Relaxed point defects in MgAl6Si4C9 (P21/c)

Each is one defect in a periodic cell, named by the atoms that it adds and removes. Nearby atoms may have rearranged, and its site needn't be the most stable one. Unless it was free, the lattice is the bulk crystal's, which may come from another functional.

Mg in place of one Si atom (Al48C72Mg9Si31, charge -2), loosely relaxed in r2SCAN:
160
Lattice="0.423 6.4865 -5.552 0.423 -6.4865 -5.552 -24.3228 0 0.0163" pbc="T T T"
Al -19.548 -0.75 -10.383
C -16.746 -0.939 -10.029
Si -14.845 -0.892 -9.943
C -11.361 -0.812 -9.718
Mg -23.566 0.799 -9.709
Al -8.019 -0.738 -9.404
C -5.893 -0.742 -9.211
Si -3.961 -0.875 -9.128
C -0.776 -0.884 -8.935
C -1.103 2.524 -8.847
Al -10.428 -2.469 -8.7
Al -10.573 0.846 -8.715
C -8.473 -2.522 -8.612
Al -21.467 -0.723 -8.587
C -19.605 2.34 -8.552
Si -21.521 2.414 -8.63
C -8.674 0.891 -8.506
Al -6.206 -2.5 -8.395
C -19.384 -0.747 -8.413
Si -17.471 -0.882 -8.338
Si -5.599 0.883 -8.309
Al -16.836 2.459 -8.255
C -3.689 0.748 -8.234
C -3.463 -2.295 -8.061
C -14.381 -0.9 -8.144
Al -1.565 0.735 -8.06
Si -1.53 -2.338 -7.975
C -14.585 2.514 -8.042
Al -12.647 2.471 -7.957
Al -12.493 -0.848 -7.937
C -21.994 -2.514 -7.791
C -22.264 0.887 -7.703
Al -19.775 -2.509 -7.597
Al -19.198 4.017 -7.572
C -17.171 0.734 -7.482
Si -19.117 0.882 -7.512
C -16.949 -2.307 -7.324
Al -15.041 0.726 -7.268
Si -15.059 -2.355 -7.19
C -17.017 3.97 -7.138
Si -15.126 4.097 -7.14
Mg -23.761 -3.997 -6.927
C -11.572 -2.431 -6.936
Mg -23.742 -0.795 -6.904
C -11.693 0.808 -6.93
Mg -23.779 2.481 -6.947
C -11.606 4.059 -6.947
Si -8.226 0.902 -6.702
Al -8.227 -2.501 -6.621
C -6.319 0.939 -6.603
Al -8.226 3.984 -6.628
C -6.103 -2.501 -6.435
Si -4.169 -2.37 -6.355
C -6.102 3.986 -6.432
Al -3.496 0.743 -6.269
Si -4.167 4.118 -6.347
C -1.01 -2.362 -6.165
C -1.001 4.13 -6.156
C -1.297 -5.765 -6.06
C -1.313 0.721 -6.074
Si -21.721 -5.573 -5.899
Al -10.788 -4.083 -5.933
Al -10.65 -0.774 -5.918
Si -21.731 0.832 -5.855
Al -10.791 2.401 -5.938
Al -21.631 3.957 -5.901
Al -10.656 5.71 -5.938
C -19.805 -5.541 -5.79
Al -21.656 -2.429 -5.763
C -8.692 -0.719 -5.834
C -19.813 0.9 -5.786
C -8.695 5.765 -5.84
C -8.888 -4.135 -5.731
C -8.889 2.357 -5.734
C -19.587 -2.492 -5.638
Si -17.647 -2.403 -5.637
Al -6.392 -0.741 -5.615
C -19.584 3.97 -5.619
Al -6.407 5.745 -5.618
Si -5.81 -4.125 -5.532
C -3.9 -3.991 -5.458
Al -17.033 0.792 -5.547
Si -5.808 2.361 -5.531
C -3.897 2.496 -5.454
Si -17.657 4.074 -5.465
Al -17.145 -5.718 -5.42
C -14.621 -2.35 -5.376
C -14.616 4.131 -5.353
Al -1.774 -3.975 -5.28
C -3.685 -0.945 -5.286
C -14.808 0.738 -5.27
Al -1.766 2.51 -5.276
C -3.675 5.541 -5.28
C -14.786 -5.763 -5.238
Al -12.855 -5.712 -5.174
Al -12.728 -2.398 -5.16
Si -1.754 -0.906 -5.196
Al -12.865 0.781 -5.176
Al -12.722 4.087 -5.153
Si -1.739 5.579 -5.194
C -22.416 -0.726 -5.032
C -22.205 5.753 -5.031
C -22.472 -4.107 -4.926
C -22.468 2.358 -4.938
Si -19.329 -4.103 -4.722
C -17.221 -0.906 -4.732
Al -19.401 -0.725 -4.721
Si -19.336 2.341 -4.722
C -17.387 -3.952 -4.627
C -17.397 2.457 -4.603
Al -15.271 -3.98 -4.478
Si -15.347 -0.896 -4.45
Al -15.279 2.503 -4.434
C -11.903 -4.047 -4.154
Mg -23.932 -2.394 -4.155
C -11.823 -0.806 -4.161
Mg -23.986 0.743 -4.16
C -11.897 2.436 -4.154
Mg -23.891 4.058 -4.176
Si -8.44 -4.141 -3.926
Si -8.44 2.34 -3.929
C -6.533 -4.18 -3.827
Al -8.434 -0.74 -3.846
C -6.533 2.304 -3.827
C -6.312 -0.741 -3.656
Si -4.376 -0.872 -3.573
Al -3.709 -3.983 -3.492
Al -3.706 2.504 -3.49
C -1.234 -0.879 -3.385
C -1.504 2.523 -3.292
Al -11.009 0.828 -3.158
Al -10.872 -2.453 -3.143
C -8.91 -2.52 -3.062
Al -21.839 -0.787 -3.07
Si -21.933 2.323 -3.115
C -9.105 0.889 -2.956
C -20.02 2.288 -3.01
Al -6.602 -2.5 -2.839
C -19.88 -0.733 -2.841
Si -6.019 0.884 -2.754
Mg -17.579 -0.842 -2.734
C -4.107 0.75 -2.678
Al -17.376 2.511 -2.681
C -14.942 -0.896 -2.598
C -3.895 -2.299 -2.505
Al -1.973 0.737 -2.493
C -14.978 2.521 -2.472
Si -1.961 -2.332 -2.418
Al -13.015 -0.842 -2.385
Al -13.054 2.467 -2.395
C -22.623 -2.515 -2.263
C -22.717 0.881 -2.157
Si -19.472 0.83 -1.954
Al -15.56 0.783 -1.663
C -17.597 0.916 -1.736
Mg -24.099 -0.851 -1.414
C -12.127 0.799 -1.38
Si -8.651 0.9 -1.153
C -6.744 0.939 -1.051
Al -3.919 0.739 -0.712

Al in place of one C atom (Al49C71Mg8Si32, charge -1), loosely relaxed in r2SCAN:
160
Lattice="0.423 6.4865 -5.552 0.423 -6.4865 -5.552 -24.3228 0 0.0163" pbc="T T T"
Al -19.538 -0.734 -10.378
C -16.775 -0.937 -10.045
Si -14.857 -0.905 -9.943
C -11.37 -0.809 -9.717
Mg 0.701 0.797 -9.721
Al -7.995 -0.738 -9.396
C -5.857 -0.734 -9.206
Si -3.932 -0.872 -9.13
C -0.763 -0.878 -8.931
Al -10.577 0.837 -8.751
C -1.03 2.524 -8.843
Al -10.437 -2.462 -8.745
Si -21.53 2.339 -8.671
C -8.456 -2.516 -8.627
Al -21.482 -0.736 -8.586
C -19.619 2.295 -8.586
C -8.658 0.889 -8.512
Al -6.164 -2.491 -8.392
C -19.401 -0.742 -8.412
Si -17.482 -0.876 -8.338
Si -5.567 0.889 -8.307
C -3.647 0.75 -8.233
Al -16.856 2.498 -8.249
C -3.434 -2.291 -8.057
C -14.417 -0.898 -8.14
Al -1.569 0.742 -8.05
Si -1.52 -2.34 -7.974
Al -12.51 -0.842 -7.959
C -14.61 2.527 -8.036
Al -12.638 2.469 -7.957
C -22.009 -2.522 -7.801
C -22.289 0.884 -7.709
Al -19.721 -2.508 -7.599
Al -19.733 3.979 -7.6
Si -19.112 0.88 -7.511
C -17.196 0.743 -7.437
C -17.002 -2.311 -7.278
Al -15.061 0.738 -7.262
C -16.989 4.175 -7.264
Si -15.087 -2.347 -7.174
Si -15.069 4.146 -7.159
C -11.578 -2.467 -7.031
C -11.699 0.84 -7.022
Mg 0.485 -4.037 -6.949
Mg -23.757 -0.79 -6.918
Mg 0.486 2.45 -6.946
C -11.591 3.995 -6.843
Si -8.174 0.915 -6.718
Al -8.177 -2.531 -6.648
C -6.263 0.946 -6.598
Al -8.196 3.972 -6.581
C -6.061 -2.498 -6.433
C -6.065 3.996 -6.43
Si -4.148 4.128 -6.363
Si -4.149 -2.354 -6.349
Al -3.537 0.734 -6.264
C -0.969 -2.36 -6.159
Al -10.525 -0.782 -6.214
C -0.968 4.129 -6.154
C -1.245 -5.763 -6.067
C -1.243 0.725 -6.065
Si -21.743 -5.581 -5.895
Al -10.779 -4.055 -5.89
C -8.585 -0.735 -5.905
Si -21.743 0.904 -5.894
Al -10.792 2.347 -5.882
Al -10.638 5.709 -5.904
C -19.831 -5.537 -5.811
Al -21.691 -2.507 -5.816
C -19.835 0.95 -5.813
Al -21.694 3.978 -5.816
C -8.664 5.77 -5.831
C -8.861 -4.124 -5.72
C -8.868 2.33 -5.719
C -19.605 -2.496 -5.632
Si -17.678 -2.364 -5.553
Al -6.486 -0.746 -5.604
C -19.611 3.989 -5.633
Si -17.692 4.12 -5.556
Al -6.395 5.744 -5.612
Al -17.067 -5.743 -5.473
Si -5.775 -4.116 -5.53
C -3.856 -3.981 -5.455
Al -17.026 0.744 -5.475
Si -5.777 2.373 -5.536
C -3.859 2.504 -5.458
C -14.656 -2.382 -5.383
C -14.615 4.137 -5.359
Al -1.782 -3.978 -5.278
C -3.626 -0.948 -5.278
C -14.852 0.736 -5.277
Al -1.784 2.511 -5.278
C -3.641 5.542 -5.281
C -14.819 -5.768 -5.248
Al -12.745 -2.491 -5.23
Si -1.726 -0.902 -5.194
Al -12.881 0.845 -5.223
Si -1.73 5.588 -5.196
Al -12.843 -5.7 -5.135
Al -12.702 4.082 -5.135
C -22.218 -0.722 -5.023
C -22.217 5.766 -5.022
C -22.498 -4.123 -4.935
C -22.5 2.363 -4.933
Al -19.95 -0.732 -4.825
Si -19.325 -4.121 -4.737
C -17.41 -3.991 -4.655
Si -19.323 2.362 -4.739
C -17.409 2.497 -4.659
Al -15.282 -3.989 -4.47
C -17.177 -0.938 -4.488
Al -15.276 2.513 -4.475
Si -15.238 -0.905 -4.385
Al -11.543 -0.806 -4.151
Mg 0.276 0.797 -4.168
C -11.916 -4.097 -4.147
Mg -23.966 -2.451 -4.143
C -11.924 2.483 -4.138
Mg -23.97 4.035 -4.144
Si -8.393 -4.159 -3.925
Al -8.705 -0.758 -3.886
Si -8.391 2.351 -3.922
C -6.478 -4.171 -3.822
C -6.476 2.318 -3.825
C -6.279 -0.746 -3.662
Si -4.374 -0.883 -3.584
Al -3.743 -3.967 -3.488
Al -3.752 2.508 -3.491
C -1.173 -0.877 -3.379
C -1.461 2.523 -3.292
Si -21.952 2.341 -3.118
Al -10.808 -2.692 -2.985
C -8.829 -2.573 -3.008
Al -21.903 -0.735 -3.037
Al -10.964 1.081 -2.967
C -20.041 2.294 -3.035
C -19.815 -0.745 -2.86
C -9.033 0.947 -2.913
Al -6.703 -2.469 -2.848
Si -17.888 -0.878 -2.782
Si -6.017 0.862 -2.769
C -4.079 0.746 -2.682
Al -17.28 2.491 -2.702
C -14.836 -0.89 -2.564
C -3.836 -2.286 -2.502
Al -2.001 0.735 -2.502
C -15.044 2.52 -2.488
Si -1.936 -2.335 -2.42
Al -13.081 2.493 -2.405
C -22.429 -2.522 -2.249
Al -12.93 -0.835 -2.249
C -22.709 0.884 -2.157
Si -19.535 0.878 -1.961
C -17.616 0.744 -1.878
Al -15.477 0.739 -1.685
Mg -24.179 -0.786 -1.367
C -12.14 0.865 -1.275
Si -8.601 0.911 -1.13
C -6.685 0.936 -1.035
Al -3.967 0.739 -0.72

Al in place of one C atom (Al49C71Mg8Si32, charge -2, atomic moments summing to 0.3 μB), loosely relaxed in r2SCAN:
160
Lattice="0.423 6.4865 -5.552 0.423 -6.4865 -5.552 -24.3228 0 0.0163" pbc="T T T"
Al -19.525 -0.734 -10.376
C -16.78 -0.938 -10.047
Si -14.855 -0.911 -9.941
C -11.412 -0.808 -9.748
Mg 0.699 0.8 -9.718
Al -8.016 -0.733 -9.388
C -5.853 -0.734 -9.208
Si -3.934 -0.873 -9.132
C -0.757 -0.875 -8.929
C -1.017 2.525 -8.842
Al -10.443 -2.373 -8.681
Al -10.579 0.765 -8.7
Si -21.531 2.34 -8.669
C -8.438 -2.524 -8.628
Al -21.478 -0.738 -8.586
C -19.625 2.293 -8.586
C -8.643 0.906 -8.513
Al -6.2 -2.486 -8.395
C -19.4 -0.742 -8.411
Si -17.477 -0.875 -8.335
Si -5.57 0.89 -8.31
C -3.644 0.75 -8.233
Al -16.828 2.495 -8.248
C -3.422 -2.286 -8.056
C -14.421 -0.902 -8.14
Si -1.515 -2.339 -7.974
Al -1.571 0.746 -8.049
C -14.626 2.528 -8.04
Al -12.641 2.465 -7.952
Al -12.506 -0.848 -7.944
C -22.011 -2.522 -7.799
C -22.288 0.882 -7.709
Al -19.705 -2.511 -7.597
Al -19.725 3.977 -7.599
Si -19.109 0.882 -7.509
C -17.199 0.744 -7.435
C -17.009 -2.315 -7.278
Al -15.045 0.736 -7.257
C -16.995 4.174 -7.266
Si -15.086 -2.347 -7.171
Si -15.068 4.148 -7.161
C -11.65 -2.507 -7.008
C -11.766 0.866 -7.004
Mg 0.486 -4.036 -6.945
Mg -23.756 -0.789 -6.92
Mg 0.486 2.447 -6.942
C -11.577 3.999 -6.853
Si -8.166 0.914 -6.717
Al -8.184 -2.524 -6.643
C -6.247 0.946 -6.594
Al -8.215 3.97 -6.585
C -6.053 -2.493 -6.434
Si -4.148 -2.349 -6.352
Al -10.482 -0.788 -6.355
C -6.063 4.001 -6.433
Si -4.149 4.134 -6.364
Al -3.556 0.734 -6.264
C -0.962 -2.36 -6.157
C -0.96 4.129 -6.151
C -1.232 -5.761 -6.065
C -1.231 0.729 -6.065
Si -21.744 -5.582 -5.893
Al -10.794 -4.066 -5.891
C -8.554 -0.73 -5.887
Si -21.744 0.903 -5.892
Al -10.803 2.351 -5.88
Al -10.651 5.708 -5.911
C -19.837 -5.536 -5.81
Al -21.688 -2.506 -5.816
C -19.84 0.95 -5.812
Al -21.693 3.98 -5.815
C -8.662 5.771 -5.829
C -8.863 -4.121 -5.718
C -8.868 2.328 -5.718
C -19.607 -2.498 -5.63
Al -6.498 -0.746 -5.587
C -19.614 3.986 -5.632
Si -17.691 4.117 -5.554
Al -6.429 5.743 -5.612
Al -17.041 -5.743 -5.473
Si -5.774 -4.11 -5.534
C -3.85 -3.978 -5.455
Si -17.675 -2.368 -5.55
Al -17.013 0.744 -5.473
Si -5.776 2.38 -5.538
C -3.853 2.509 -5.459
C -14.666 -2.381 -5.379
C -14.621 4.133 -5.362
C -14.827 -5.771 -5.252
Al -1.782 -3.978 -5.274
C -3.612 -0.948 -5.276
C -14.864 0.735 -5.273
Al -1.785 2.511 -5.275
C -3.631 5.543 -5.28
Al -12.749 -2.519 -5.227
Si -1.72 -0.897 -5.196
Al -12.882 0.868 -5.217
Si -1.725 5.591 -5.196
Al -12.833 -5.717 -5.142
Al -12.697 4.088 -5.142
C -22.221 -0.722 -5.023
C -22.219 5.766 -5.021
C -22.498 -4.123 -4.934
C -22.5 2.363 -4.932
Al -19.939 -0.733 -4.823
Si -19.323 -4.125 -4.734
C -17.414 -3.996 -4.654
Si -19.323 2.359 -4.736
C -17.416 2.494 -4.658
Al -15.272 -3.991 -4.471
C -17.185 -0.938 -4.485
Al -15.27 2.513 -4.475
Si -15.238 -0.907 -4.385
Al -11.517 -0.805 -4.215
Mg 0.276 0.8 -4.165
C -11.916 -4.123 -4.135
Mg -23.965 -2.451 -4.143
C -11.922 2.501 -4.127
Mg -23.97 4.035 -4.143
Si -8.391 -4.151 -3.925
Al -8.781 -0.757 -3.899
Si -8.391 2.346 -3.923
C -6.465 -4.161 -3.822
C -6.464 2.318 -3.824
C -6.247 -0.749 -3.655
Si -4.361 -0.882 -3.58
Al -3.763 -3.963 -3.488
Al -3.768 2.513 -3.49
C -1.168 -0.875 -3.377
C -1.448 2.525 -3.29
Si -21.952 2.342 -3.116
Al -10.826 -2.696 -3.004
C -8.833 -2.567 -3.01
Al -21.902 -0.736 -3.037
Al -10.971 1.082 -2.985
C -20.046 2.291 -3.034
Al -6.721 -2.455 -2.852
C -19.819 -0.745 -2.857
C -9.034 0.948 -2.914
Si -17.89 -0.877 -2.779
Si -6.014 0.858 -2.77
C -4.067 0.75 -2.679
Al -17.255 2.486 -2.702
C -14.824 -0.895 -2.567
C -3.821 -2.285 -2.497
Al -2 0.742 -2.499
C -15.06 2.515 -2.49
Si -1.929 -2.337 -2.418
Al -13.083 2.483 -2.397
Al -12.899 -0.84 -2.278
C -22.432 -2.522 -2.248
C -22.709 0.883 -2.157
Si -19.533 0.878 -1.957
C -17.619 0.743 -1.877
Al -15.465 0.731 -1.688
Mg -24.179 -0.783 -1.367
C -12.128 0.85 -1.287
Si -8.607 0.917 -1.132
C -6.68 0.936 -1.034
Al -3.978 0.74 -0.718

Al in place of one Si atom (Al49C72Mg8Si31, charge -1), relaxed in r2SCAN:
160
Lattice="0.423 6.4865 -5.552 0.423 -6.4865 -5.552 -24.3228 0 0.0163" pbc="T T T"
Al -19.538 -0.739 -10.376
C -16.75 -0.936 -10.034
Si -14.842 -0.9 -9.941
C -11.366 -0.81 -9.718
Mg 0.729 0.796 -9.727
Al -8.013 -0.738 -9.401
C -5.886 -0.743 -9.211
Si -3.957 -0.876 -9.128
C -0.771 -0.883 -8.934
C -1.082 2.527 -8.846
Al -10.424 -2.47 -8.698
Al -10.568 0.844 -8.713
C -8.47 -2.522 -8.611
Al -21.475 -0.729 -8.585
C -19.609 2.314 -8.571
Si -21.527 2.387 -8.646
C -8.67 0.89 -8.505
Al -6.201 -2.501 -8.394
C -19.383 -0.746 -8.409
Si -17.466 -0.879 -8.334
Si -5.593 0.881 -8.309
C -3.679 0.747 -8.234
Al -16.842 2.481 -8.25
C -3.454 -2.295 -8.059
C -14.385 -0.895 -8.141
Al -1.57 0.737 -8.061
Si -1.529 -2.339 -7.973
C -14.589 2.517 -8.037
Al -12.639 2.467 -7.95
Al -12.49 -0.848 -7.934
C -21.996 -2.519 -7.791
C -22.27 0.887 -7.706
Al -19.762 -2.508 -7.599
Al -19.452 3.996 -7.579
C -17.173 0.74 -7.454
Si -19.109 0.88 -7.513
C -16.956 -2.306 -7.292
Al -15.041 0.731 -7.254
Si -15.054 -2.346 -7.176
C -17 4.082 -7.205
Si -15.092 4.121 -7.154
Mg 0.527 2.478 -6.963
Mg 0.528 -4.013 -6.947
C -11.577 -2.434 -6.938
Mg -23.748 -0.792 -6.909
C -11.693 0.806 -6.927
C -11.593 4.052 -6.944
Si -8.219 0.901 -6.701
Al -8.222 -2.504 -6.621
C -6.311 0.938 -6.602
Al -8.221 3.982 -6.624
C -6.096 -2.501 -6.435
Si -4.166 -2.368 -6.354
C -6.095 3.986 -6.433
Si -4.164 4.119 -6.351
Al -3.502 0.74 -6.268
C -0.996 -2.36 -6.161
C -0.988 4.128 -6.156
C -1.283 -5.765 -6.064
C -1.293 0.721 -6.075
Si -21.734 -5.576 -5.898
Al -10.782 -4.086 -5.934
Al -10.639 -0.777 -5.917
Si -21.737 0.859 -5.871
Al -10.782 2.398 -5.936
Al -21.657 3.969 -5.859
Al -10.645 5.711 -5.929
C -19.817 -5.538 -5.799
Al -21.671 -2.457 -5.78
C -8.684 -0.721 -5.834
C -19.817 0.927 -5.799
C -8.688 5.765 -5.839
C -8.883 -4.135 -5.73
C -8.883 2.354 -5.73
C -19.589 -2.499 -5.637
Si -17.654 -2.387 -5.594
Al -6.398 -0.743 -5.616
C -19.588 3.981 -5.617
Al -6.408 5.744 -5.617
Si -5.804 -4.125 -5.533
C -3.89 -3.991 -5.458
Al -17.044 0.769 -5.508
Si -5.803 2.362 -5.532
C -3.888 2.497 -5.455
Si -17.661 4.099 -5.509
Al -17.084 -5.729 -5.45
C -14.612 -2.35 -5.368
C -14.608 4.133 -5.36
C -14.8 -5.766 -5.251
Al -1.779 -3.974 -5.281
C -3.672 -0.947 -5.284
C -14.805 0.727 -5.259
Al -1.774 2.509 -5.279
C -3.666 5.539 -5.28
Al -12.853 -5.714 -5.173
Al -12.714 -2.399 -5.157
Si -1.749 -0.904 -5.196
Al -12.853 0.774 -5.172
Al -12.71 4.087 -5.155
Si -1.739 5.58 -5.195
C -22.346 -0.722 -5.03
C -22.209 5.76 -5.024
C -22.481 -4.114 -4.929
C -22.478 2.361 -4.937
Al -19.62 -0.729 -4.77
Si -19.32 -4.117 -4.729
Si -19.324 2.354 -4.725
C -17.386 -3.973 -4.641
C -17.215 -0.919 -4.601
C -17.39 2.48 -4.628
Al -15.258 -3.98 -4.473
Al -15.264 2.505 -4.454
Si -15.309 -0.901 -4.417
C -11.905 -4.051 -4.152
Mg -23.94 -2.409 -4.153
C -11.806 -0.809 -4.161
Mg 0.316 0.757 -4.182
C -11.902 2.434 -4.153
Mg -23.928 4.047 -4.16
Si -8.432 -4.145 -3.925
Si -8.432 2.34 -3.926
C -6.523 -4.181 -3.826
Al -8.431 -0.74 -3.845
C -6.523 2.305 -3.827
C -6.306 -0.742 -3.657
Si -4.374 -0.874 -3.575
Al -3.716 -3.982 -3.492
Al -3.714 2.506 -3.49
C -1.214 -0.881 -3.384
C -1.491 2.523 -3.292
Al -10.998 0.835 -3.158
Al -10.857 -2.463 -3.142
C -8.899 -2.523 -3.06
Al -21.864 -0.761 -3.062
Si -21.945 2.33 -3.118
C -9.097 0.889 -2.954
C -20.027 2.293 -3.021
Al -6.61 -2.5 -2.84
Al -17.786 -0.859 -2.752
C -19.862 -0.728 -2.843
Si -6.015 0.883 -2.755
C -4.099 0.749 -2.679
Al -17.309 2.506 -2.686
C -14.876 -0.899 -2.595
C -3.882 -2.297 -2.506
Al -1.984 0.734 -2.499
C -15 2.52 -2.476
Si -1.957 -2.332 -2.417
Al -12.961 -0.846 -2.382
Al -13.057 2.468 -2.396
C -22.539 -2.513 -2.252
C -22.712 0.882 -2.159
Si -19.505 0.863 -1.952
C -17.595 0.828 -1.812
Al -15.517 0.75 -1.687
Mg -24.13 -0.829 -1.399
C -12.124 0.804 -1.378
Si -8.644 0.901 -1.151
C -6.735 0.938 -1.05
Al -3.927 0.737 -0.713

Si in place of one Mg atom (Al48C72Mg7Si33, charge +2), loosely relaxed in r2SCAN:
160
Lattice="0.423 6.4865 -5.552 0.423 -6.4865 -5.552 -24.3228 0 0.0163" pbc="T T T"
Al -19.054 -0.726 -10.319
Si -23.531 0.511 -10.06
C -16.831 -0.932 -10.04
Si -14.846 -0.907 -9.932
C -11.362 -0.802 -9.715
Al -8.023 -0.712 -9.385
C -5.861 -0.724 -9.216
Si -3.938 -0.848 -9.145
C -0.665 -0.767 -9.034
C -1.083 2.582 -8.853
Al -10.422 -2.462 -8.695
Al -10.566 0.854 -8.707
C -8.456 -2.505 -8.614
Al -21.443 -0.745 -8.601
Si -21.543 2.29 -8.621
C -19.631 2.28 -8.57
C -8.663 0.915 -8.505
Al -6.239 -2.469 -8.406
C -19.385 -0.757 -8.389
Si -17.443 -0.893 -8.262
C -3.653 0.773 -8.255
Si -5.58 0.903 -8.319
Al -16.816 2.48 -8.238
C -3.371 -2.241 -8.073
C -14.409 -0.902 -8.136
Al -1.539 0.793 -8.097
Si -1.471 -2.319 -7.96
C -14.59 2.516 -8.02
Al -12.495 -0.843 -7.93
Al -12.626 2.474 -7.941
C -22.008 -2.54 -7.79
C -22.272 0.842 -7.693
Al -19.745 -2.527 -7.581
Al -19.744 3.963 -7.579
Si -19.108 0.873 -7.489
C -17.18 0.738 -7.411
C -16.967 4.161 -7.26
C -16.966 -2.333 -7.24
Al -15.029 0.732 -7.23
Si -15.048 4.141 -7.156
Si -15.049 -2.356 -7.15
Mg 0.526 -4.044 -6.973
Mg 0.488 2.438 -6.961
C -11.569 -2.429 -6.937
Mg -23.729 -0.772 -6.892
C -11.696 0.811 -6.926
C -11.573 4.057 -6.933
Si -8.209 0.92 -6.707
Al -8.231 -2.485 -6.626
C -6.288 0.957 -6.61
Al -8.225 3.977 -6.635
C -6.064 -2.465 -6.454
Si -4.13 -2.336 -6.373
C -6.083 4.006 -6.435
Si -4.161 4.138 -6.36
Al -3.528 0.748 -6.294
C -0.949 -2.361 -6.15
C -1.002 4.13 -6.17
C -1.227 0.729 -6.096
C -0.971 -5.767 -5.966
Si -21.702 -5.652 -5.898
Al -10.764 -4.085 -5.934
Al -10.629 -0.761 -5.921
Si -21.74 0.883 -5.866
Al -10.777 2.403 -5.932
Al -10.626 5.719 -5.919
C -19.828 -5.58 -5.78
Al -21.72 -2.53 -5.795
C -8.666 -0.705 -5.838
C -19.831 0.936 -5.791
Al -21.704 3.997 -5.769
C -8.651 5.778 -5.834
C -8.85 -4.125 -5.733
C -8.875 2.36 -5.729
C -19.623 -2.531 -5.615
Al -6.426 -0.721 -5.63
C -19.624 3.989 -5.606
Si -17.651 4.068 -5.561
Al -6.495 5.729 -5.609
Al -16.976 -5.725 -5.473
Si -5.817 -4.049 -5.524
C -3.862 -3.972 -5.48
Si -17.679 -2.388 -5.534
Al -17.035 0.732 -5.455
Si -5.792 2.382 -5.544
C -3.868 2.513 -5.46
C -14.594 -2.353 -5.355
C -14.817 -5.77 -5.25
Al -1.785 -4.009 -5.283
C -3.632 -0.927 -5.288
Al -1.789 2.508 -5.295
C -14.618 4.135 -5.35
C -3.639 5.581 -5.308
Si -1.758 5.604 -5.26
Al -12.841 -5.711 -5.168
Al -12.691 -2.394 -5.154
Si -1.728 -0.884 -5.199
C -14.805 0.714 -5.244
Al -12.84 0.773 -5.161
Al -12.704 4.095 -5.15
C -22.232 -0.751 -5.006
C -22.474 5.808 -5.001
C -22.586 -4.277 -4.873
C -22.496 2.351 -4.914
Al -19.925 -0.757 -4.809
Si -19.315 -4.143 -4.71
Si -19.325 2.351 -4.714
C -17.395 -4.006 -4.639
C -17.395 2.481 -4.643
Al -15.236 -3.973 -4.454
C -17.188 -0.952 -4.479
Al -15.243 2.498 -4.454
Si -15.262 -0.914 -4.38
C -11.901 -4.048 -4.152
C -11.778 -0.8 -4.159
Mg 0.279 0.78 -4.162
Mg -23.988 3.974 -4.162
Mg 0.303 -2.489 -4.132
C -11.898 2.439 -4.147
Si -8.42 -4.124 -3.923
Si -8.421 2.358 -3.935
C -6.507 -4.15 -3.826
Al -8.431 -0.725 -3.85
C -6.501 2.341 -3.836
C -6.286 -0.717 -3.672
Si -4.357 -0.853 -3.589
Al -3.731 -3.95 -3.506
Al -3.706 2.537 -3.49
C -1.202 -0.849 -3.366
C -1.445 2.544 -3.287
Al -10.973 0.851 -3.154
Al -10.843 -2.462 -3.143
C -8.883 -2.505 -3.064
Si -21.936 2.314 -3.107
Al -21.889 -0.76 -3.04
C -20.029 2.279 -3.01
C -9.06 0.909 -2.946
Al -6.604 -2.47 -2.84
Si -17.887 -0.894 -2.768
C -19.809 -0.765 -2.841
Si -6.021 0.907 -2.809
C -4.058 0.768 -2.671
Al -17.27 2.482 -2.685
C -14.81 -0.904 -2.581
C -3.888 -2.272 -2.514
C -15.01 2.516 -2.47
Si -1.98 -2.313 -2.424
Al -12.906 -0.842 -2.378
Al -1.982 0.761 -2.431
Al -13.045 2.471 -2.39
C -22.45 -2.537 -2.225
C -22.681 0.854 -2.148
C -17.6 0.729 -1.868
Si -19.523 0.859 -1.945
Al -15.451 0.728 -1.703
Mg -24.166 -0.859 -1.462
C -12.106 0.81 -1.37
Si -8.622 0.917 -1.15
C -6.638 0.941 -1.037
Al -4.428 0.736 -0.744
